Relaxed crystal structures

BiNiO4 (I41md), relaxed in r2SCAN+U:
{"group": "I4_1md", "cell": {"a": 6.758, "c": 6.168}, "sites": [["Bi", "4a", 0, 0, 0], ["Ni", "4a", 0, 0, 0.4934], ["O", "8b", 0, 0.3098, 0.5158], ["O", "8b", 0, 0.3132, 0.9797]]}
